Relaxed surfaces of PdAu8Pt6Ru6 (C2/m)

Miller indices refer to the conventional cell with roughly a = 4.8 Å, b = 8.3 Å, c = 16.4 Å, beta = 95.6°. A slab's termination, or an adsorbate's site, needn't be the most stable one. Unless it was free, the lattice is the bulk crystal's, which may come from another functional.

A (001) slab (8 Au, 1 Pd, 6 Pt and 6 Ru atoms), relaxed in r2SCAN with the first 12 atoms held:
21
Lattice="4.8297 0 0 2.4145 4.1828 0 0 0 28.1597" pbc="T T F"
Au 3.219 0 5.927
Au 0.805 1.395 5.927
Au 3.219 2.79 5.927
Pt 1.609 0.001 8.402
Pt 4.024 1.395 8.402
Pt 6.439 2.79 8.402
Ru 4.829 0.001 10.611
Ru 2.414 1.396 10.608
Ru 4.829 2.79 10.608
Ru 1.609 0.002 12.593
Ru 4.023 1.396 12.59
Ru 6.438 2.79 12.593
Pt 2.409 1.396 14.794
Pt 4.831 2.794 14.794
Pt 2.416 4.181 14.794
Au 3.219 0.001 17.226
Au 5.634 1.396 17.226
Au 3.219 2.79 17.226
Pd 4.024 1.396 19.59
Au 1.609 0.002 19.74
Au 6.439 2.79 19.74

A (001) slab with H added as an adsorbate (24 Au, 1 H, 3 Pd, 18 Pt and 18 Ru atoms), relaxed in r2SCAN with the first 36 atoms held:
64
Lattice="7.2443 4.1828 0 -0.0006 8.3657 0 0 0 28.1597" pbc="T T F"
Au 0.805 1.395 5.927
Au 3.219 2.79 5.927
Au 0.804 4.183 5.927
Au 5.634 4.183 5.927
Au 3.22 5.578 5.927
Au 0.804 6.973 5.927
Au 5.633 6.973 5.927
Au 3.219 8.366 5.927
Au 5.634 9.76 5.927
Pt 1.609 2.79 8.402
Pt 4.024 4.184 8.402
Pt 1.609 5.578 8.402
Pt 6.439 5.578 8.402
Pt 4.024 6.973 8.402
Pt 1.608 8.367 8.402
Pt 6.438 8.367 8.402
Pt 4.023 9.761 8.402
Pt 6.438 11.156 8.402
Ru -0.001 0.001 10.611
Ru 2.414 1.396 10.608
Ru 4.829 2.79 10.608
Ru 2.414 4.184 10.611
Ru 4.828 5.579 10.608
Ru 2.414 6.973 10.608
Ru 7.243 6.973 10.608
Ru 4.828 8.367 10.611
Ru 7.243 9.761 10.608
Ru 1.609 2.79 12.593
Ru 4.024 4.184 12.593
Ru 1.608 5.579 12.59
Ru 6.438 5.579 12.59
Ru 4.023 6.973 12.593
Ru 1.609 8.367 12.593
Ru 6.438 8.367 12.593
Ru 4.023 9.762 12.59
Ru 6.438 11.156 12.593
Pt 2.413 1.396 14.805
Pt 4.826 2.793 14.809
Pt 2.413 4.182 14.807
Pt 4.825 5.579 14.807
Pt 2.413 6.976 14.807
Pt 7.242 6.977 14.802
Pt 4.825 8.364 14.809
Pt 7.241 9.762 14.808
Pt 7.241 12.546 14.802
Au 0.807 1.396 17.212
Au 3.215 2.789 17.25
Au 0.808 4.18 17.241
Au 5.639 4.186 17.237
Au 3.225 5.579 17.223
Au 0.808 6.978 17.241
Au 5.639 6.972 17.237
Au 3.215 8.369 17.25
Au 5.637 9.762 17.222
Pd 1.65 5.579 19.6
Pd 4.068 9.762 19.618
Pd 6.478 5.579 19.663
Au 4.054 4.188 19.754
Au 4.054 6.971 19.753
Au 6.464 8.378 19.767
Au 6.464 11.147 19.767
Au 1.657 2.822 19.858
Au 1.657 8.337 19.858
H 0.707 1.395 20.656

A (001) slab with H added as an adsorbate (24 Au, 1 H, 3 Pd, 18 Pt and 18 Ru atoms), relaxed in r2SCAN with the first 36 atoms held:
64
Lattice="7.2443 4.1828 0 -0.0006 8.3657 0 0 0 28.1597" pbc="T T F"
Au 0.805 1.395 5.927
Au 3.219 2.79 5.927
Au 0.804 4.183 5.927
Au 5.634 4.183 5.927
Au 3.22 5.578 5.927
Au 0.804 6.973 5.927
Au 5.633 6.973 5.927
Au 3.219 8.366 5.927
Au 5.634 9.76 5.927
Pt 1.609 2.79 8.402
Pt 4.024 4.184 8.402
Pt 1.609 5.578 8.402
Pt 6.439 5.578 8.402
Pt 4.024 6.973 8.402
Pt 1.608 8.367 8.402
Pt 6.438 8.367 8.402
Pt 4.023 9.761 8.402
Pt 6.438 11.156 8.402
Ru -0.001 0.001 10.611
Ru 2.414 1.396 10.608
Ru 4.829 2.79 10.608
Ru 2.414 4.184 10.611
Ru 4.828 5.579 10.608
Ru 2.414 6.973 10.608
Ru 7.243 6.973 10.608
Ru 4.828 8.367 10.611
Ru 7.243 9.761 10.608
Ru 1.609 2.79 12.593
Ru 4.024 4.184 12.593
Ru 1.608 5.579 12.59
Ru 6.438 5.579 12.59
Ru 4.023 6.973 12.593
Ru 1.609 8.367 12.593
Ru 6.438 8.367 12.593
Ru 4.023 9.762 12.59
Ru 6.438 11.156 12.593
Pt 2.41 1.396 14.801
Pt -0.001 2.791 14.81
Pt 4.83 2.794 14.801
Pt 2.414 4.184 14.806
Pt 7.244 4.184 14.81
Pt 4.828 5.579 14.81
Pt 2.414 6.974 14.806
Pt 4.83 8.364 14.801
Pt 7.242 9.762 14.806
Au 0.807 1.396 17.239
Au 3.22 2.787 17.223
Au 0.803 4.183 17.238
Au 5.632 4.181 17.239
Au 3.22 5.579 17.238
Au 0.803 6.974 17.238
Au 5.632 6.976 17.239
Au 3.22 8.37 17.223
Au 5.63 9.761 17.223
Pd 1.609 5.579 19.622
Pd 6.438 5.578 19.619
Pd 4.023 9.761 19.677
Au 1.606 2.792 19.794
Au 4.023 4.187 19.794
Au 4.023 6.97 19.794
Au 1.606 8.365 19.794
Au 6.441 8.366 19.794
Au 6.441 11.157 19.794
H 4.024 9.76 21.216

A (001) slab with O2H added as an adsorbate (24 Au, 1 H, 2 O, 3 Pd, 18 Pt and 18 Ru atoms), relaxed in r2SCAN with the first 36 atoms held:
66
Lattice="7.2443 4.1828 0 -0.0006 8.3657 0 0 0 28.1597" pbc="T T F"
Au 0.805 1.395 5.927
Au 3.219 2.79 5.927
Au 0.804 4.183 5.927
Au 5.634 4.183 5.927
Au 3.22 5.578 5.927
Au 0.804 6.973 5.927
Au 5.633 6.973 5.927
Au 3.219 8.366 5.927
Au 5.634 9.76 5.927
Pt 1.609 2.79 8.402
Pt 4.024 4.184 8.402
Pt 1.609 5.578 8.402
Pt 6.439 5.578 8.402
Pt 4.024 6.973 8.402
Pt 1.608 8.367 8.402
Pt 6.438 8.367 8.402
Pt 4.023 9.761 8.402
Pt 6.438 11.156 8.402
Ru -0.001 0.001 10.611
Ru 2.414 1.396 10.608
Ru 4.829 2.79 10.608
Ru 2.414 4.184 10.611
Ru 4.828 5.579 10.608
Ru 2.414 6.973 10.608
Ru 7.243 6.973 10.608
Ru 4.828 8.367 10.611
Ru 7.243 9.761 10.608
Ru 1.609 2.79 12.593
Ru 4.024 4.184 12.593
Ru 1.608 5.579 12.59
Ru 6.438 5.579 12.59
Ru 4.023 6.973 12.593
Ru 1.609 8.367 12.593
Ru 6.438 8.367 12.593
Ru 4.023 9.762 12.59
Ru 6.438 11.156 12.593
Pt 2.414 1.396 14.808
Pt -0.001 2.791 14.803
Pt 4.828 2.79 14.809
Pt 2.417 4.178 14.808
Pt 7.243 4.182 14.804
Pt 4.826 5.578 14.805
Pt 2.416 6.978 14.807
Pt 4.828 8.367 14.807
Pt 7.236 9.762 14.807
Au 0.803 1.392 17.222
Au 0.8 4.182 17.215
Au 5.628 4.179 17.228
Au 3.216 5.575 17.219
Au 0.802 6.971 17.218
Au 5.629 6.973 17.225
Au 3.221 2.777 17.268
Au 3.22 8.374 17.257
Au 5.62 9.758 17.262
Pd 1.603 5.573 19.602
Pd 6.434 5.573 19.608
Au 1.588 2.79 19.758
Au 4.018 4.192 19.766
Au 4.019 6.954 19.761
Au 1.595 8.358 19.775
Au 6.443 8.356 19.77
Pd 4.021 9.747 19.766
Au 6.447 11.157 19.758
O 4.071 9.656 21.783
O 3.983 2.572 22.364
H 3.032 2.655 22.544

A (001) slab with O2H added as an adsorbate (24 Au, 1 H, 2 O, 3 Pd, 18 Pt and 18 Ru atoms), relaxed in r2SCAN with the first 36 atoms held:
66
Lattice="7.2443 4.1828 0 -0.0006 8.3657 0 0 0 28.1597" pbc="T T F"
Au 0.805 1.395 5.927
Au 3.219 2.79 5.927
Au 0.804 4.183 5.927
Au 5.634 4.183 5.927
Au 3.22 5.578 5.927
Au 0.804 6.973 5.927
Au 5.633 6.973 5.927
Au 3.219 8.366 5.927
Au 5.634 9.76 5.927
Pt 1.609 2.79 8.402
Pt 4.024 4.184 8.402
Pt 1.609 5.578 8.402
Pt 6.439 5.578 8.402
Pt 4.024 6.973 8.402
Pt 1.608 8.367 8.402
Pt 6.438 8.367 8.402
Pt 4.023 9.761 8.402
Pt 6.438 11.156 8.402
Ru -0.001 0.001 10.611
Ru 2.414 1.396 10.608
Ru 4.829 2.79 10.608
Ru 2.414 4.184 10.611
Ru 4.828 5.579 10.608
Ru 2.414 6.973 10.608
Ru 7.243 6.973 10.608
Ru 4.828 8.367 10.611
Ru 7.243 9.761 10.608
Ru 1.609 2.79 12.593
Ru 4.024 4.184 12.593
Ru 1.608 5.579 12.59
Ru 6.438 5.579 12.59
Ru 4.023 6.973 12.593
Ru 1.609 8.367 12.593
Ru 6.438 8.367 12.593
Ru 4.023 9.762 12.59
Ru 6.438 11.156 12.593
Pt 0 0 14.803
Pt 2.409 1.395 14.803
Pt 2.415 4.183 14.8
Pt 4.829 5.578 14.808
Pt 2.412 6.976 14.804
Pt 7.243 6.974 14.806
Pt 4.838 8.37 14.825
Pt 7.237 9.762 14.806
Pt 4.833 11.155 14.807
Au 0.784 1.391 17.243
Au 3.205 2.781 17.208
Au 0.789 4.176 17.215
Au 5.619 4.182 17.241
Au 3.203 5.578 17.216
Au 0.789 6.974 17.228
Au 3.215 8.364 17.213
Au 5.625 6.964 17.259
Au 5.637 9.773 17.298
Pd 1.548 5.542 19.59
Pd 3.939 9.727 19.607
Au 3.924 4.157 19.711
Pd 6.365 5.566 19.66
Au 1.57 8.338 19.713
Au 1.543 2.763 19.764
Au 3.955 6.946 19.775
Au 6.374 8.329 19.784
Au 6.355 11.108 19.776
O 6.668 11.776 21.812
O 6.465 4.835 21.883
H 5.558 4.893 22.225
